Relaxed structures from a DFT study of an adlayer of iPr-amd on Al-terminated θ-CuAl2(001)

They can include metastable forms and reference structures, such as a clean host or a free molecule. Learned potentials proposed many of the starting structures, and made any amorphous part.

A slab (Al80C40Cu30H85N10), relaxed in rev-vdW-DF2 with the first 60 atoms held:
245
Lattice="13.5152 0 0 0 13.5152 0 0 0 27.5" pbc="T T F"
Al 2.275 0.068 6
Al 5.474 0.428 6
Al 13.447 2.275 6
Al 3.131 2.635 6
Al 7.681 2.771 6
Al 10.88 3.131 6
Al 5.338 4.978 6
Al 8.537 5.338 6
Al 13.087 5.474 6
Al 2.771 5.834 6
Al 10.744 7.681 6
Al 0.428 8.041 6
Al 4.978 8.177 6
Al 8.177 8.537 6
Al 2.635 10.384 6
Al 5.834 10.744 6
Al 10.384 10.88 6
Al 0.068 11.24 6
Al 8.041 13.087 6
Al 11.24 13.447 6
Cu 0 0 7.218
Cu 9.461 1.352 7.218
Cu 5.406 2.703 7.218
Cu 1.352 4.055 7.218
Cu 10.812 5.406 7.218
Cu 6.758 6.758 7.218
Cu 2.703 8.109 7.218
Cu 12.164 9.461 7.218
Cu 8.109 10.812 7.218
Cu 4.055 12.164 7.218
Al 3.987 0.924 8.435
Al 7.186 1.284 8.435
Al 11.736 1.419 8.435
Al 1.419 1.779 8.435
Al 9.393 3.627 8.435
Al 12.591 3.987 8.435
Al 3.627 4.122 8.435
Al 6.826 4.482 8.435
Al 1.284 6.33 8.435
Al 4.482 6.69 8.435
Al 9.033 6.826 8.435
Al 12.232 7.186 8.435
Al 6.69 9.033 8.435
Al 9.889 9.393 8.435
Al 0.924 9.529 8.435
Al 4.122 9.889 8.435
Al 12.096 11.736 8.435
Al 1.779 12.096 8.435
Al 6.33 12.232 8.435
Al 9.529 12.591 8.435
Cu 0 0 9.653
Cu 9.461 1.352 9.653
Cu 5.406 2.703 9.653
Cu 1.352 4.055 9.653
Cu 10.812 5.406 9.653
Cu 6.758 6.758 9.653
Cu 2.703 8.109 9.653
Cu 12.164 9.461 9.653
Cu 8.109 10.812 9.653
Cu 4.055 12.164 9.653
Al 3.104 2.609 10.72
Al 7.69 2.786 10.731
Al 8.491 5.303 10.741
Al 13.082 5.539 10.748
Al 5.819 10.787 10.717
Al 2.289 0.094 10.759
Al 13.467 2.296 10.799
Al 5.367 4.939 10.758
Al 2.737 5.789 10.799
Al 10.766 7.679 10.8
Al 0.386 8.02 10.761
Al 4.941 8.26 10.765
Al 8.208 8.549 10.806
Al 10.427 10.945 10.77
Al 8.14 13.071 10.84
Al 11.258 13.414 10.82
Al 5.497 0.44 10.92
Al 10.871 3.152 10.916
Al 2.699 10.332 10.876
Al 0.056 11.252 10.861
Cu 10.685 5.385 12.147
Cu 6.713 6.81 12.129
Cu 2.561 7.949 12.128
Cu 8.188 10.832 12.105
Cu 0.124 0.015 12.199
Cu 9.547 1.376 12.181
Cu 5.501 2.692 12.188
Cu 1.344 4.181 12.175
Cu 12.184 9.491 12.164
Cu 4.108 12.247 12.221
Al 4.397 6.527 12.783
Al 8.965 6.959 12.932
Al 6.337 9.273 12.852
Al 3.509 1.145 12.994
Al 7.293 1.167 12.972
Al 11.845 1.472 12.974
Al 8.803 3.786 13.033
Al 3.648 4.049 12.997
Al 12.587 4.123 13.015
Al 0.953 9.515 13.041
Al 9.909 9.463 13.005
Al 1.844 11.925 12.961
Al 6.464 12.211 13.046
Al 0.702 6.62 13.411
Al 12.128 11.804 13.399
Al 11.662 7.312 13.47
Al 9.55 12.58 13.475
Al 0.902 2.148 13.595
Al 6.264 4.753 13.652
H 5.217 0.388 14.334
Al 4.414 10.539 14.264
H 10.707 3.391 14.383
H 5.403 7.268 14.564
H 3.887 8.221 14.554
H 2.622 5.917 14.755
N 3.505 1.283 14.97
N 8.824 3.814 15.023
H 0.765 13.227 15.079
C 4.611 7.698 15.199
H 9.569 7.705 15.201
H 7.126 9.119 15.219
H 1.64 11.649 15.159
C 4.813 0.699 15.325
H 11.185 1.455 15.359
H 5.758 2.637 15.411
C 10.192 3.369 15.37
H 1.665 4.575 15.387
N 11.553 7.335 15.428
N 12.057 11.948 15.426
N 1.396 2.07 15.54
H 13.43 9.637 15.467
N 9.756 12.494 15.537
H 6.86 1.277 15.552
H 9.437 1.359 15.559
N 0.303 6.812 15.57
H 7.902 13.314 15.633
N 6.745 4.669 15.672
C 2.251 5.455 15.686
H 4.055 6.889 15.662
H 10.933 9.787 15.671
H 7.585 10.913 15.68
C 1.005 12.364 15.708
C 10.317 1.939 15.843
H 5.541 12.272 15.757
C 2.6 1.6 15.9
C 5.866 1.647 15.854
H 13.102 2.867 15.935
H 10.749 5.362 15.889
H 7.095 7.504 15.918
C 7.918 4.079 15.971
H 12.052 4.22 16.021
C 10.28 7.772 16.045
H 3.78 12.43 16
C 6.781 8.543 16.091
C 10.914 12.158 16.122
C 4.746 12.938 16.118
C 10.978 4.351 16.21
H 3.123 5.117 16.248
H 5.171 5.799 16.242
C 12.656 7.118 16.155
H 2.469 8.334 16.23
C 5.259 8.605 16.236
N 4.609 9.942 16.186
C 13.275 11.664 16.238
C 8.518 12.739 16.345
C 10.325 9.238 16.399
H 9.312 9.643 16.373
C 0.032 10.178 16.421
H 12.747 0.542 16.48
C 1.404 6.433 16.467
H 1.627 12.685 16.547
C 0.363 2.4 16.556
H 4.293 3.514 16.591
C 7.754 11.461 16.613
H 8.941 6.201 16.726
C 5.812 5.094 16.771
H 1.068 10.057 16.763
H 5.868 1.719 16.949
H 10.49 1.871 16.924
C 2.185 7.626 17.018
H 7.3 8.923 16.979
H 12.866 9.718 17.148
H 6.783 11.686 17.067
C 13.214 1.197 17.22
C 9.607 6.951 17.163
H 5.017 8.163 17.213
H 13.125 12.097 17.233
H 4.91 13.077 17.197
H 10.801 4.24 17.291
H 1.002 5.89 17.334
H 8.29 10.822 17.327
C 2.941 1.364 17.354
H 8.904 2.824 17.416
C 8.211 3.664 17.398
C 4.848 4.057 17.361
H 10.734 9.409 17.404
C 4.172 10.339 17.448
H 4.007 1.495 17.54
H 1.657 3.946 17.481
H 3.095 7.281 17.537
H 2.692 0.328 17.619
N 3.029 10.923 17.603
C 10.948 11.999 17.638
C 8.537 0.034 17.67
H 7.667 0.705 17.678
C 0.724 3.411 17.669
H 7.192 6.552 17.72
C 12.569 7.16 17.674
H 0.412 0.618 17.825
H 9.427 0.645 17.824
H 13.43 4.151 17.756
H 8.99 7.639 17.76
H 1.604 8.195 17.75
H 12.43 1.566 17.9
H 7.294 3.352 17.904
H 10.277 6.438 17.855
H 2.397 2.019 18.031
H 5.345 3.333 18.02
H 8.656 4.483 17.978
H 4.122 4.6 17.99
C 6.379 5.874 17.977
H 11.772 7.822 18.014
H 11.644 11.217 17.951
H 9.968 11.722 18.022
H 12.361 6.153 18.07
H 13.497 7.506 18.131
H 11.256 12.934 18.129
H 5.558 6.481 18.391
H 5.988 9.467 18.371
H 8.435 12.888 18.544
C 5.121 10.082 18.625
H 1.682 12.117 18.563
H 0.802 2.921 18.652
H 6.715 5.215 18.788
C 2.498 11.427 18.869
H 5.512 11.047 18.978
H 1.015 9.837 19.08
H 4.074 12.928 19.235
H 4.597 9.612 19.468
C 1.796 10.324 19.68
C 3.399 12.268 19.8
H 2.506 9.551 20.011
H 2.761 12.908 20.43
H 4.009 11.651 20.473
H 1.321 10.755 20.575

A slab (Al80C40Cu30H85N10), relaxed in rev-vdW-DF2 with the first 60 atoms held:
245
Lattice="13.5152 0 0 0 13.5152 0 0 0 27.5" pbc="T T F"
Al 2.275 0.068 6
Al 5.474 0.428 6
Al 13.447 2.275 6
Al 3.131 2.635 6
Al 7.681 2.771 6
Al 10.88 3.131 6
Al 5.338 4.978 6
Al 8.537 5.338 6
Al 13.087 5.474 6
Al 2.771 5.834 6
Al 10.744 7.681 6
Al 0.428 8.041 6
Al 4.978 8.177 6
Al 8.177 8.537 6
Al 2.635 10.384 6
Al 5.834 10.744 6
Al 10.384 10.88 6
Al 0.068 11.24 6
Al 8.041 13.087 6
Al 11.24 13.447 6
Cu 0 0 7.218
Cu 9.461 1.352 7.218
Cu 5.406 2.703 7.218
Cu 1.352 4.055 7.218
Cu 10.812 5.406 7.218
Cu 6.758 6.758 7.218
Cu 2.703 8.109 7.218
Cu 12.164 9.461 7.218
Cu 8.109 10.812 7.218
Cu 4.055 12.164 7.218
Al 3.987 0.924 8.435
Al 7.186 1.284 8.435
Al 11.736 1.419 8.435
Al 1.419 1.779 8.435
Al 9.393 3.627 8.435
Al 12.591 3.987 8.435
Al 3.627 4.122 8.435
Al 6.826 4.482 8.435
Al 1.284 6.33 8.435
Al 4.482 6.69 8.435
Al 9.033 6.826 8.435
Al 12.232 7.186 8.435
Al 6.69 9.033 8.435
Al 9.889 9.393 8.435
Al 0.924 9.529 8.435
Al 4.122 9.889 8.435
Al 12.096 11.736 8.435
Al 1.779 12.096 8.435
Al 6.33 12.232 8.435
Al 9.529 12.591 8.435
Cu 0 0 9.653
Cu 9.461 1.352 9.653
Cu 5.406 2.703 9.653
Cu 1.352 4.055 9.653
Cu 10.812 5.406 9.653
Cu 6.758 6.758 9.653
Cu 2.703 8.109 9.653
Cu 12.164 9.461 9.653
Cu 8.109 10.812 9.653
Cu 4.055 12.164 9.653
Al 3.102 2.593 10.709
Al 7.706 2.797 10.728
Al 0.368 7.976 10.718
Al 5.813 10.78 10.688
Al 2.305 0.089 10.8
Al 13.483 2.273 10.821
Al 5.383 4.946 10.768
Al 8.506 5.314 10.751
Al 13.067 5.498 10.784
Al 2.745 5.769 10.811
Al 10.762 7.661 10.81
Al 4.934 8.253 10.758
Al 8.192 8.544 10.84
Al 10.426 10.95 10.78
Al 0.088 11.231 10.804
Al 8.149 13.072 10.845
Al 11.268 13.419 10.803
Al 5.503 0.462 10.906
Al 10.879 3.138 10.936
Al 2.707 10.32 10.874
Cu 2.524 7.915 12.095
Cu 12.156 9.475 12.119
Cu 8.189 10.827 12.107
Cu 9.576 1.355 12.189
Cu 5.559 2.725 12.202
Cu 1.33 4.144 12.167
Cu 10.736 5.375 12.195
Cu 6.709 6.852 12.164
Cu 4.1 12.276 12.208
Cu 0.152 13.491 12.183
Al 4.401 6.542 12.805
Al 6.247 9.328 12.856
Al 7.322 1.172 12.979
Al 11.871 1.36 13.037
Al 3.657 4.035 12.956
Al 12.584 3.975 13.041
Al 8.98 6.908 12.985
Al 9.878 9.406 12.986
Al 0.907 9.47 12.987
Al 1.84 11.87 12.968
Al 6.457 12.234 12.98
Al 3.626 1.162 13.05
Al 8.784 3.801 13.054
Al 0.667 6.546 13.355
Al 12.308 11.672 13.377
Al 9.732 12.503 13.371
Al 11.667 7.404 13.537
Al 1.039 2.052 13.594
Al 6.234 4.817 13.686
H 3.992 8.307 14.23
Al 4.283 10.629 14.241
H 5.458 0.469 14.387
H 10.616 3.237 14.468
H 2.559 5.804 14.701
N 3.681 1.202 15.026
N 8.757 3.834 15.058
H 1.738 4.293 15.068
H 0.688 13.204 15.056
H 4.062 6.81 15.196
C 3.837 7.883 15.24
H 6.568 9.004 15.173
H 8.119 10.372 15.226
H 1.889 11.878 15.229
C 5.001 0.657 15.385
H 10.844 1.266 15.45
C 10.073 3.282 15.438
H 13.29 9.408 15.358
N 12.198 11.694 15.385
N 9.909 12.268 15.416
H 7.952 12.845 15.387
C 2.228 5.158 15.526
N 11.674 7.515 15.503
H 2.771 8.022 15.453
H 10.189 8.916 15.492
H 5.738 12.173 15.546
H 9.1 1.361 15.634
N 1.562 1.984 15.585
H 5.92 2.59 15.582
N 0.292 6.571 15.58
H 9.004 6.735 15.6
N 6.69 4.733 15.671
H 6.429 7.323 15.667
C 1.061 12.415 15.717
H 1.448 9.883 15.835
H 7 1.223 15.858
C 2.753 1.484 15.945
C 10.038 1.843 15.928
H 10.871 5.228 15.856
C 5.981 1.601 16.04
C 7.857 4.143 15.993
H 3.119 4.811 16.047
C 6.205 8.351 15.976
H 3.994 12.362 15.973
C 4.989 12.815 16.044
H 12.68 0.774 16.127
H 13.493 3.144 16.062
C 0.382 9.972 16.081
C 13.464 11.451 16.138
C 11.062 11.987 16.054
C 8.584 12.294 16.112
H 11.967 3.897 16.226
H 5.08 5.849 16.22
C 12.671 6.925 16.183
C 10.552 8.162 16.221
C 4.723 8.597 16.223
N 4.318 10.025 16.174
C 8.018 10.886 16.193
C 10.92 4.219 16.279
C 1.27 5.884 16.433
C 9.367 7.25 16.505
H 6.955 10.906 16.469
C 0.563 2.386 16.609
H 4.343 3.5 16.614
H 1.518 12.873 16.594
C 5.754 5.172 16.757
H 8.551 7.869 16.892
H 6.79 8.593 16.87
C 13.105 1.278 17.003
H 10.181 1.754 17.014
H 0.738 5.101 16.976
H 8.538 10.298 16.963
H 5.84 1.675 17.127
H 0.25 9.479 17.055
H 5.261 12.817 17.112
H 4.468 8.196 17.219
H 13.293 11.688 17.191
H 10.633 4.247 17.34
H 9.603 6.489 17.262
H 1.794 7.845 17.319
C 3.061 1.197 17.398
C 8.135 3.779 17.438
C 4.838 4.11 17.375
H 11.859 9.436 17.437
H 3.855 0.461 17.484
H 8.811 2.928 17.503
H 3.04 6.602 17.528
C 1.955 6.774 17.505
C 10.882 8.952 17.495
C 3.957 10.452 17.456
C 8.335 12.986 17.478
H 7.297 13.339 17.487
H 0.076 0.523 17.638
H 12.286 1.722 17.588
H 10.126 9.732 17.612
C 11.081 12.097 17.571
H 8.975 0.334 17.677
H 7.252 6.528 17.663
C 12.481 6.622 17.661
N 2.873 11.117 17.66
H 1.902 3.693 17.822
H 2.186 0.79 17.911
H 3.38 2.096 17.937
C 1.016 3.058 17.927
H 12.937 5.662 17.924
C 6.344 5.987 17.932
H 11.426 6.554 17.921
H 11.196 13.153 17.856
H 7.214 3.506 17.954
H 4.069 4.633 17.966
H 8.589 4.617 17.982
H 10.15 11.739 18
H 5.362 3.439 18.068
H 11.879 11.531 18.051
H 0.182 3.682 18.284
H 5.594 6.724 18.258
H 12.95 7.389 18.293
H 5.755 9.449 18.262
H 8.425 12.287 18.323
H 10.841 8.35 18.412
H 1.572 6.551 18.513
C 4.949 10.118 18.577
H 1.207 2.328 18.724
H 1.606 12.323 18.706
H 6.563 5.354 18.802
H 5.426 11.053 18.908
H 0.87 10.001 19.017
C 2.383 11.57 18.957
H 4.025 12.967 19.414
H 4.451 9.676 19.452
C 1.634 10.435 19.676
C 3.334 12.29 19.937
H 2.322 9.628 19.972
H 3.93 11.594 20.542
H 1.139 10.813 20.584
H 2.736 12.9 20.632
